Relaxed surfaces of PdGeF6 (R-3)

Miller indices refer to the conventional cell with roughly a = 5.2 Å, c = 13.9 Å. A slab's termination, or an adsorbate's site, needn't be the most stable one. Unless it was free, the lattice is the bulk crystal's, which may come from another functional.

A (01-12) slab (36 F, 6 Ge and 6 Pd atoms), relaxed in r2SCAN:
48
Lattice="5.0093 0 0 0 10.8591 0 0 0 24.8861" pbc="T T F"
F 3.256 2.532 7.187
F 3.256 7.962 7.187
F 1.024 1.793 8.237
F 1.693 4.271 8.232
F 1.024 7.223 8.237
F 1.693 9.701 8.233
Ge 2.512 2.716 8.736
Ge 2.511 8.146 8.736
Pd 4.998 0.017 8.828
Pd 4.998 5.446 8.827
F 3.257 1.161 9.345
F 3.257 6.591 9.345
F 3.94 3.663 9.368
F 3.94 9.093 9.368
F 1.775 2.913 10.388
F 1.774 8.343 10.388
F 0.759 0.196 10.814
F 0.759 5.625 10.814
F 4.282 1.964 11.917
F 3.537 4.961 11.889
F 4.282 7.394 11.916
F 3.537 10.39 11.89
Ge 0 0.404 12.443
Pd 2.505 3.119 12.443
Ge 0 5.834 12.443
Pd 2.505 8.548 12.443
F 1.473 1.277 12.997
F 0.727 4.273 12.969
F 1.473 6.706 12.997
F 0.727 9.703 12.97
F 4.25 0.612 14.072
F 4.25 6.042 14.072
F 3.235 3.324 14.498
F 3.235 8.754 14.498
F 1.069 2.574 15.518
F 1.752 5.076 15.541
F 1.069 8.004 15.518
F 1.752 10.506 15.541
Pd 0.011 0.791 16.059
Pd 0.011 6.221 16.058
Ge 2.498 3.521 16.15
Ge 2.498 8.951 16.15
F 3.986 4.445 16.649
F 3.986 9.874 16.65
F 3.316 1.967 16.654
F 3.316 7.396 16.654
F 1.753 3.706 17.699
F 1.753 9.135 17.699

A (0001) slab (48 F, 8 Ge and 8 Pd atoms, net moment 4 μB), relaxed in r2SCAN:
64
Lattice="5.0093 0 0 0 8.6764 0 0 0 32.6607" pbc="T T F"
F 3.145 0.481 8.026
F 2.924 2.928 8.347
Pd 4.852 8.224 8.279
F 0.856 1.308 8.374
F 0.725 4.489 8.374
F 3.986 6.401 8.35
F 1.32 6.991 8.666
Ge 2.425 1.617 9.322
Ge 0.244 5.652 9.519
F 1.946 0.176 10.338
F 3.963 1.557 10.299
F 4.229 4.506 10.438
F 1.651 2.697 10.524
F 1.641 5.542 10.639
F 4.569 6.945 10.646
Pd 4.919 2.893 11.748
Pd 2.622 7.204 11.688
F 3.611 0.006 12.921
F 0.762 1.306 12.981
F 3.168 3.041 13.008
F 0.964 4.319 13.047
F 3.221 5.588 13.006
F 0.848 7.436 12.972
Ge 0.053 0.005 14.005
Ge 2.458 4.328 14.051
F 4.287 1.26 15.045
F 4.301 7.395 15.012
F 1.504 0.01 15.073
F 1.743 3.056 15.109
F 3.942 4.325 15.079
F 1.749 5.62 15.087
Pd 2.536 1.447 16.338
Pd 4.978 5.783 16.323
F 0.756 1.611 17.574
F 3.572 2.906 17.581
F 0.761 4.174 17.551
F 3.227 5.97 17.615
F 1.001 7.22 17.588
F 3.213 8.512 17.649
Ge 0.047 2.903 18.61
Ge 2.452 7.225 18.656
F 1.541 2.911 19.614
F 4.293 1.643 19.655
F 4.346 4.189 19.653
F 1.742 5.925 19.679
F 3.903 7.224 19.739
F 1.656 8.47 19.689
Pd 2.595 4.337 20.913
Pd 4.892 0.026 20.973
F 2.945 0.285 22.015
F 0.864 1.688 22.021
F 0.854 4.533 22.136
F 3.285 2.725 22.223
F 0.559 7.055 22.323
F 3.551 5.673 22.361
Ge 2.26 1.578 23.142
Ge 0.08 5.613 23.338
F 1.185 0.239 23.995
F 3.528 0.83 24.311
F 1.78 2.742 24.286
F 4.59 4.302 24.313
F 1.649 5.922 24.287
Pd 2.662 7.683 24.381
F 4.369 6.749 24.635

A (10-11) slab (36 F, 6 Ge and 6 Pd atoms), relaxed in r2SCAN with the first 18 atoms held:
48
Lattice="5.0093 0 0 0 9.6347 0 0 0 26.6944" pbc="T T F"
Pd 2.505 1.302 11.278
Pd 0 6.12 11.278
F 4.277 0.153 11.815
F 1.773 4.97 11.815
F 3.246 2.988 12.445
F 0.741 7.805 12.445
F 1.473 0.538 13.04
F 3.978 5.355 13.04
Ge 2.505 4.362 13.347
Ge 0 9.179 13.347
F 1.031 3.369 13.654
F 3.536 8.186 13.654
F 4.268 0.919 14.25
F 1.763 5.736 14.25
F 3.237 3.754 14.879
F 0.732 8.571 14.879
Pd 0 2.604 15.416
Pd 2.505 7.422 15.416
F 3.837 3.946 7.724
F 2.003 8.425 7.753
F 0.075 1.677 7.851
F 1.271 3.744 8.315
Pd 2.511 5.243 8.468
F 3.778 6.734 8.458
Ge 4.801 2.916 8.982
Ge 2.796 8.15 9.237
F 4.152 9.184 9.188
F 1.368 6.617 9.419
F 3.231 2.271 9.535
F 4.523 4.383 10.072
F 1.742 9.199 10.223
F 0.667 2.225 10.398
F 3.299 7.328 10.801
F 1.71 1.395 15.893
F 4.341 6.497 16.298
F 3.269 9.16 16.472
F 0.486 4.339 16.623
F 1.778 6.452 17.158
F 3.642 2.107 17.274
Ge 2.214 0.574 17.458
F 0.859 9.173 17.508
Ge 0.209 5.807 17.712
F 1.232 1.99 18.235
Pd 2.5 3.481 18.227
F 3.74 4.977 18.382
F 4.935 7.046 18.843
F 3.008 0.298 18.941
F 1.174 4.777 18.97

A (11-23) slab (60 F, 10 Ge and 10 Pd atoms), relaxed in r2SCAN:
80
Lattice="8.6764 0 0 -2.8921 10.4669 0 0 0 25.3739" pbc="T T F"
F 0.325 6.202 7.03
F 1.965 4.275 7.142
F 2.925 6.795 7.216
F 0.047 9.645 7.244
F 1.546 1.394 7.376
F 4.13 1.504 7.404
Ge 1.684 5.919 8.017
Pd 0.834 3.044 8.21
Ge 2.979 0.53 8.293
F 0.324 4.752 9.133
F 1.335 7.213 9.208
F -0.257 1.835 9.321
F 2.79 5.165 9.274
F -1.619 7.319 9.328
F 5.912 2.115 9.447
F 4.48 7.401 9.381
F -1.176 10.314 9.423
F 1.359 10.283 9.407
F 2.916 1.996 9.456
Pd 4.318 3.588 9.455
Pd 2.825 8.745 9.451
F 5.741 5.165 9.609
F 4.214 10.342 9.813
Ge 5.84 6.812 10.432
Ge 7.149 1.494 10.59
F 7.301 3.167 11.238
F 5.828 8.401 11.317
Pd 0.062 4.796 11.422
F 1.655 3.308 11.468
F 0.208 8.588 11.523
F 4.219 3.333 11.587
F -1.577 6.154 11.585
F 4.584 6.227 11.617
F 2.754 8.596 11.588
Pd -1.439 10.011 11.57
F -0.214 0.966 11.682
F 5.897 1.039 11.781
F 1.468 6.405 11.849
F 2.923 1.136 11.969
Ge 2.89 2.776 12.685
Ge 1.444 8.01 12.684
F 2.858 4.417 13.4
F 1.42 9.614 13.52
F -0.117 4.513 13.588
F 5.994 4.586 13.688
F 1.562 2.219 13.782
Pd 4.328 6.008 13.798
F 0.135 7.423 13.781
F 2.681 7.432 13.845
F -1.696 9.793 13.752
F 4.465 9.865 13.784
Pd 5.719 0.756 13.947
F 4.126 2.244 13.901
F 7.156 2.385 14.132
F 5.737 7.618 14.051
Ge 7.309 4.058 14.78
Ge 5.725 9.207 14.936
F -1.325 5.678 15.556
F 0.039 0.387 15.759
Pd 1.462 1.963 15.914
F -0.13 3.437 15.922
F 2.864 3.557 15.915
F 4.065 5.704 15.946
Pd 0.063 7.274 15.918
F 1.531 5.737 15.962
F -1.592 8.618 15.987
F 4.508 8.699 16.04
F 2.991 0.387 16.093
F 6.04 3.718 16.05
F 5.456 0.8 16.236
F 1.554 8.806 16.161
Ge 2.802 5.023 17.076
Pd 4.946 2.509 17.159
Ge 1.204 10.1 17.351
F 1.65 4.052 17.967
F 4.234 4.159 17.994
F 2.844 6.376 18.124
F 3.813 1.278 18.225
F -0.037 9.224 18.152
F 2.563 9.819 18.339
